Relaxed point defects in Gd5Pd2Sb (I4/mcm)

Each is one defect in a periodic cell, named by the atoms that it adds and removes. Nearby atoms may have rearranged, and its site needn't be the most stable one. Unless it was free, the lattice is the bulk crystal's, which may come from another functional.

One Pd vacancy (Gd40Pd15Sb8, net moment 317.4 μB), relaxed in r2SCAN:
63
Lattice="-7.7916 -7.7916 0 0 -15.5833 0 -15.5833 -15.5833 13.9414" pbc="T T T"
Pd -6.775 -20.462 0
Gd -3.904 -19.451 0
Gd -7.764 -15.592 0
Pd -2.936 -14.623 0
Pd -6.797 -12.745 0
Gd -3.904 -11.686 0
Pd -0.983 -10.671 0
Pd -4.935 -8.83 0
Gd -7.79 -7.8 0
Pd -2.916 -6.812 0
Pd -1.058 -2.902 0
Gd -9.063 -20.75 1.967
Gd -6.572 -18.259 2.046
Gd -2.626 -16.814 1.993
Gd -5.126 -14.314 1.993
Gd -9.085 -12.981 1.966
Gd -6.572 -10.468 1.973
Gd -2.63 -9.04 1.958
Gd -5.144 -6.525 1.958
Sb -3.892 -19.473 3.475
Sb -7.786 -15.58 3.475
Sb -3.902 -11.684 3.479
Sb -7.788 -7.798 3.479
Gd -12.927 -24.615 4.984
Gd -10.424 -22.111 4.988
Gd -6.535 -20.733 4.981
Gd -9.045 -18.223 4.981
Gd -12.954 -16.85 4.985
Gd -10.448 -14.344 5.001
Gd -6.535 -12.95 4.988
Gd -9.054 -10.431 4.988
Gd -15.582 -31.162 6.971
Gd -11.692 -27.27 6.971
Pd -14.565 -26.253 6.971
Pd -10.674 -24.383 6.971
Gd -15.582 -23.379 6.971
Pd -12.696 -22.361 6.971
Pd -8.795 -20.483 6.971
Gd -11.683 -19.478 6.971
Pd -14.576 -18.472 6.971
Pd -10.685 -16.602 6.971
Pd -12.706 -14.581 6.971
Pd -8.812 -12.707 6.971
Gd -10.448 -14.344 8.94
Gd -14.327 -28.525 8.96
Gd -16.837 -26.014 8.96
Gd -12.927 -24.615 8.958
Gd -10.424 -22.111 8.954
Gd -14.327 -20.741 8.954
Gd -16.846 -18.222 8.954
Gd -12.954 -16.85 8.956
Sb -19.475 -35.056 10.466
Sb -19.486 -27.267 10.463
Sb -15.577 -23.371 10.466
Sb -15.58 -15.59 10.463
Gd -18.209 -32.397 11.948
Gd -20.709 -29.897 11.948
Gd -14.363 -26.051 11.895
Gd -16.854 -28.542 11.975
Gd -18.213 -24.623 11.984
Gd -20.727 -22.109 11.984
Gd -16.877 -20.772 11.975
Gd -14.364 -18.259 11.968
